Relaxed surfaces of PtPaSe (P4/nmm)

Miller indices refer to the conventional cell with roughly a = 3.9 Å, c = 8.2 Å. A slab's termination, or an adsorbate's site, needn't be the most stable one. Unless it was free, the lattice is the bulk crystal's, which may come from another functional.

A (001) slab (4 Pa, 4 Pt and 4 Se atoms), relaxed in LDA:
12
Lattice="3.8765 0 0 0 3.8765 0 0 0 29.7984" pbc="T T F"
Se 2.907 2.907 7.658
Pa 0.969 0.969 8.733
Pt 2.907 0.969 10.81
Pt 0.969 2.907 10.81
Pa 2.907 2.907 12.928
Se 0.969 0.969 13.873
Se 2.907 2.907 15.926
Pa 0.969 0.969 16.87
Pt 2.907 0.969 18.989
Pt 0.969 2.907 18.989
Pa 2.907 2.907 21.065
Se 0.969 0.969 22.14
